Relaxed surfaces of SiAl11Ni12 (P4/mmm)

Miller indices refer to the conventional cell with roughly a = 5.7 Å, c = 8.6 Å. A slab's termination, or an adsorbate's site, needn't be the most stable one. Unless it was free, the lattice is the bulk crystal's, which may come from another functional.

A (110) slab (33 Al, 36 Ni and 3 Si atoms), relaxed in r2SCAN with the first 24 atoms held:
72
Lattice="8.0719 0 0 0 8.5798 0 0 0 24.1229" pbc="T T F"
Ni 4.036 1.388 11.026
Ni 4.036 7.192 11.026
Al 2.018 0 11.079
Al 6.054 0 11.079
Ni 0 1.388 11.132
Al 2.018 2.855 11.079
Al 6.054 2.855 11.079
Ni 0 4.29 11.063
Ni 4.036 4.29 11.095
Al 2.018 5.725 11.079
Al 6.054 5.725 11.079
Ni 0 7.192 11.132
Si 0 0 13.097
Al 4.036 0 13.097
Ni 1.965 1.388 13.097
Ni 6.107 1.388 13.097
Al 4.036 2.826 13.097
Al 0 2.885 13.097
Ni 2.034 4.29 13.097
Ni 6.038 4.29 13.097
Al 0 5.695 13.097
Al 4.036 5.754 13.097
Ni 1.965 7.192 13.097
Ni 6.107 7.192 13.097
Al 1.998 0 6.909
Al 6.074 0 6.909
Al 2.022 2.854 6.97
Al 6.05 2.854 6.97
Al 2.022 5.725 6.97
Al 6.05 5.725 6.97
Ni 0 1.429 7.144
Ni 4.036 4.29 7.145
Ni 0 7.15 7.144
Ni 4.036 1.369 7.208
Ni 0 4.29 7.164
Ni 4.036 7.211 7.208
Al 0 0 9.057
Si 4.036 0 9.06
Ni 2.065 1.385 9.067
Ni 6.007 1.385 9.067
Al 0 2.835 9.068
Al 4.036 2.88 9.059
Ni 2.009 4.29 9.079
Ni 6.062 4.29 9.079
Al 0 5.745 9.068
Al 4.036 5.699 9.059
Ni 2.065 7.195 9.067
Ni 6.007 7.195 9.067
Al 2.031 0 15.114
Al 6.041 0 15.114
Ni 0 1.375 15.05
Ni 4.036 1.418 15.124
Al 2.013 2.851 15.133
Al 6.059 2.851 15.133
Ni 0 4.29 15.119
Ni 4.036 4.29 15.08
Al 2.013 5.729 15.133
Al 6.059 5.729 15.133
Ni 0 7.204 15.05
Ni 4.036 7.161 15.124
Ni 2.007 4.29 17.036
Ni 6.065 4.29 17.036
Si 4.036 0 17.107
Ni 2.077 1.371 17.05
Ni 5.995 1.371 17.05
Ni 2.077 7.209 17.05
Ni 5.995 7.209 17.05
Al 0 0 17.223
Al 0 2.826 17.2
Al 4.036 2.881 17.208
Al 4.036 5.699 17.208
Al 0 5.754 17.2

A (203) slab (66 Al, 72 Ni and 6 Si atoms), relaxed in r2SCAN:
144
Lattice="5.7077 0 0 0 24.2416 0 0 0 24.1931" pbc="T T F"
Al 0 18.152 6.917
Al 0 22.253 6.901
Al 0 2.037 6.969
Al 2.854 2.033 6.963
Al 0 6.078 6.955
Al 2.854 6.116 6.989
Al 2.854 10.113 6.974
Al 2.854 14.111 6.962
Al 0 14.153 6.965
Al 2.854 18.202 6.982
Al 2.854 22.211 6.977
Ni 1.431 0.005 7.145
Ni 4.277 0.005 7.145
Ni 1.439 4.068 7.145
Ni 4.269 4.068 7.145
Ni 1.373 8.157 7.133
Ni 4.335 8.157 7.133
Si 0 10.112 7.082
Ni 1.365 12.065 7.125
Ni 4.343 12.065 7.125
Ni 1.448 16.162 7.165
Ni 4.26 16.162 7.165
Ni 1.356 20.207 7.209
Ni 4.352 20.207 7.209
Al 0 4.031 9.036
Al 2.854 8.089 9.041
Al 2.854 12.128 9.029
Al 0 0.012 9.058
Ni 1.439 2.029 9.09
Ni 4.269 2.029 9.09
Al 2.854 4.065 9.063
Ni 1.381 6.08 9.125
Ni 4.326 6.08 9.125
Al 0 8.107 9.068
Ni 1.414 10.112 9.066
Ni 4.294 10.112 9.066
Al 0 12.139 9.082
Ni 1.435 14.151 9.071
Ni 4.273 14.151 9.071
Al 0 16.172 9.067
Al 2.854 16.192 9.098
Ni 1.387 18.235 9.081
Ni 4.321 18.235 9.081
Si 0 20.208 9.069
Al 2.854 20.21 9.052
Ni 1.379 22.181 9.07
Ni 4.329 22.181 9.07
Al 2.854 24.226 9.059
Ni 1.391 20.215 11.012
Ni 4.317 20.215 11.012
Ni 1.437 0.019 11.07
Ni 4.271 0.019 11.07
Al 0 2.037 11.1
Al 2.854 2.057 11.12
Ni 1.39 4.107 11.07
Ni 4.318 4.107 11.07
Si 0 6.073 11.084
Al 2.854 6.074 11.081
Ni 1.391 8.036 11.077
Ni 4.317 8.036 11.077
Al 0 10.11 11.102
Al 2.854 10.088 11.085
Ni 1.441 12.128 11.072
Ni 4.267 12.128 11.072
Al 0 14.136 11.073
Al 2.854 14.16 11.092
Ni 1.388 16.179 11.142
Ni 4.32 16.179 11.142
Al 0 18.198 11.096
Al 2.854 18.197 11.091
Al 2.854 22.229 11.081
Al 0 22.252 11.108
Al 0 0 13.085
Al 2.854 0.022 13.112
Al 0 4.053 13.097
Al 2.854 4.054 13.102
Ni 1.388 6.072 13.051
Ni 4.32 6.072 13.051
Al 0 8.115 13.12
Al 2.854 8.091 13.101
Ni 1.441 10.123 13.121
Ni 4.267 10.123 13.121
Al 0 12.142 13.091
Al 2.854 12.163 13.108
Ni 1.391 14.216 13.116
Ni 4.317 14.216 13.116
Si 0 16.179 13.109
Al 2.854 16.178 13.112
Ni 1.39 18.145 13.123
Ni 4.318 18.145 13.123
Al 0 20.214 13.093
Al 2.854 20.195 13.074
Ni 1.437 22.232 13.123
Ni 4.271 22.232 13.123
Ni 1.391 2.036 13.181
Ni 4.317 2.036 13.181
Ni 1.379 0.07 15.124
Ni 4.329 0.07 15.124
Si 0 2.043 15.124
Al 2.854 2.041 15.141
Ni 1.387 4.016 15.112
Ni 4.321 4.016 15.112
Al 0 6.08 15.126
Al 2.854 6.059 15.095
Ni 1.435 8.101 15.122
Ni 4.273 8.101 15.122
Al 0 10.112 15.111
Ni 1.414 12.14 15.127
Ni 4.294 12.14 15.127
Al 0 14.145 15.125
Ni 1.381 16.171 15.068
Ni 4.326 16.171 15.068
Al 2.854 18.186 15.13
Ni 1.439 20.222 15.103
Ni 4.269 20.222 15.103
Al 0 22.239 15.136
Al 2.854 22.267 15.134
Al 2.854 10.123 15.164
Al 2.854 14.163 15.152
Al 0 18.22 15.157
Ni 1.356 2.045 16.984
Ni 4.352 2.045 16.984
Ni 1.448 6.089 17.029
Ni 4.26 6.089 17.029
Ni 1.439 18.183 17.049
Ni 4.269 18.183 17.049
Ni 1.431 22.246 17.048
Ni 4.277 22.246 17.048
Ni 1.365 10.186 17.068
Ni 4.343 10.186 17.068
Si 0 12.139 17.111
Ni 1.373 14.095 17.06
Ni 4.335 14.095 17.06
Al 2.854 0.041 17.217
Al 2.854 4.05 17.211
Al 0 8.098 17.228
Al 2.854 8.141 17.231
Al 2.854 12.138 17.219
Al 2.854 16.136 17.204
Al 0 16.173 17.238
Al 0 20.215 17.224
Al 2.854 20.218 17.23
Al 0 -0.001 17.292
Al 0 4.1 17.276

A (102) slab (33 Al, 36 Ni and 3 Si atoms), relaxed in r2SCAN with the first 28 atoms held:
72
Lattice="5.7077 0 0 0 14.2802 0 0 0 23.9979" pbc="T T F"
Al 0 10.876 10.126
Al 2.854 10.893 10.149
Ni 1.389 12.928 10.419
Ni 4.318 12.928 10.419
Si 0 0.592 10.694
Al 2.854 0.592 10.694
Ni 1.389 2.537 10.969
Ni 4.318 2.537 10.969
Al 2.854 4.572 11.239
Al 0 4.589 11.261
Ni 1.438 6.582 11.558
Ni 4.269 6.582 11.558
Al 0 8.577 11.817
Al 2.854 8.594 11.841
Ni 1.389 10.587 12.179
Ni 4.318 10.587 12.179
Al 0 12.591 12.409
Al 2.854 12.591 12.409
Ni 1.389 0.315 12.638
Ni 4.318 0.315 12.638
Al 0 2.325 13
Al 2.854 2.307 12.976
Ni 1.438 4.32 13.259
Ni 4.269 4.32 13.259
Al 0 6.313 13.556
Al 2.854 6.33 13.579
Ni 1.389 8.365 13.849
Ni 4.318 8.365 13.849
Ni 1.33 3.418 7.087
Ni 4.378 3.418 7.087
Al 2.854 5.247 7.226
Si 0 5.259 7.309
Ni 1.364 7.138 7.653
Ni 4.343 7.138 7.653
Al 0 9.201 7.768
Al 2.854 9.158 7.761
Ni 1.445 11.14 8.236
Ni 4.263 11.14 8.236
Al 0 13.12 8.269
Al 2.854 13.156 8.336
Ni 1.369 0.819 8.819
Ni 4.338 0.819 8.819
Al 0 2.836 8.944
Al 2.854 2.815 8.866
Ni 1.412 4.886 9.295
Ni 4.295 4.886 9.295
Al 2.854 6.886 9.537
Al 0 6.887 9.588
Ni 1.434 8.885 9.855
Ni 4.273 8.885 9.855
Si 0 10.313 14.11
Al 2.854 10.309 14.122
Ni 1.388 12.26 14.381
Ni 4.319 12.26 14.381
Al 2.854 0.019 14.636
Al 0 0.034 14.659
Ni 1.43 2.122 15.043
Ni 4.278 2.122 15.043
Al 0 4.119 15.367
Al 2.854 4.119 15.378
Ni 1.425 6.101 15.466
Ni 4.282 6.101 15.466
Al 2.854 8.053 15.922
Al 0 8.005 15.99
Ni 1.36 10.035 15.952
Ni 4.348 10.035 15.952
Al 2.854 11.944 16.452
Al 0 11.975 16.524
Ni 1.438 13.939 16.56
Ni 4.27 13.939 16.56
Al 0 1.529 16.938
Al 2.854 1.536 16.94

A (101) slab (33 Al, 36 Ni and 3 Si atoms), relaxed in r2SCAN with the first 28 atoms held:
72
Lattice="5.7077 0 0 0 10.3049 0 0 0 27.7861" pbc="T T F"
Ni 1.389 7.529 11.292
Ni 4.318 7.529 11.292
Al 0 5.563 11.742
Al 2.854 5.563 11.742
Ni 1.389 3.596 12.193
Ni 4.318 3.596 12.193
Al 0 1.58 12.521
Al 2.854 1.605 12.537
Ni 1.438 9.918 12.94
Ni 4.269 9.918 12.94
Al 0 7.94 13.323
Al 2.854 7.916 13.308
Ni 1.389 5.907 13.73
Ni 4.318 5.907 13.73
Si 0 3.982 14.118
Al 2.854 3.982 14.118
Ni 1.389 2.057 14.506
Ni 4.318 2.057 14.506
Al 0 0.024 14.913
Al 2.854 0.048 14.929
Ni 1.438 8.351 15.297
Ni 4.269 8.351 15.297
Al 0 6.384 15.716
Al 2.854 6.359 15.7
Ni 1.389 4.368 16.044
Ni 4.318 4.368 16.044
Al 0 2.401 16.494
Al 2.854 2.401 16.494
Al 2.854 8.501 7.032
Al 0 8.562 6.991
Ni 1.364 6.703 7.573
Ni 4.343 6.703 7.573
Al 0 4.676 7.672
Al 2.854 4.739 7.731
Ni 1.444 2.827 8.305
Ni 4.263 2.827 8.305
Al 2.854 0.844 8.467
Al 0 0.864 8.46
Ni 1.4 9.149 8.907
Ni 4.308 9.149 8.907
Al 2.854 7.144 9.394
Si 0 7.167 9.394
Ni 1.384 5.2 9.781
Ni 4.323 5.2 9.781
Al 0 3.179 10.176
Al 2.854 3.208 10.199
Ni 1.436 1.185 10.533
Ni 4.272 1.185 10.533
Al 0 9.54 10.932
Al 2.854 9.519 10.922
Ni 1.398 0.442 16.946
Ni 4.31 0.442 16.946
Al 0 8.731 17.288
Al 2.854 8.757 17.322
Ni 1.437 6.779 17.684
Ni 4.271 6.779 17.684
Al 2.854 4.755 18.043
Al 0 4.782 18.073
Ni 1.394 2.754 18.436
Ni 4.314 2.754 18.436
Si 0 0.75 18.858
Al 2.854 0.771 18.915
Ni 1.375 9.148 19.239
Ni 4.333 9.148 19.239
Al 0 7.141 19.755
Al 2.854 7.185 19.753
Ni 1.458 5.156 19.934
Ni 4.25 5.156 19.934
Al 2.854 3.186 20.493
Al 0 3.295 20.541
Ni 1.309 1.266 20.623
Ni 4.398 1.266 20.623
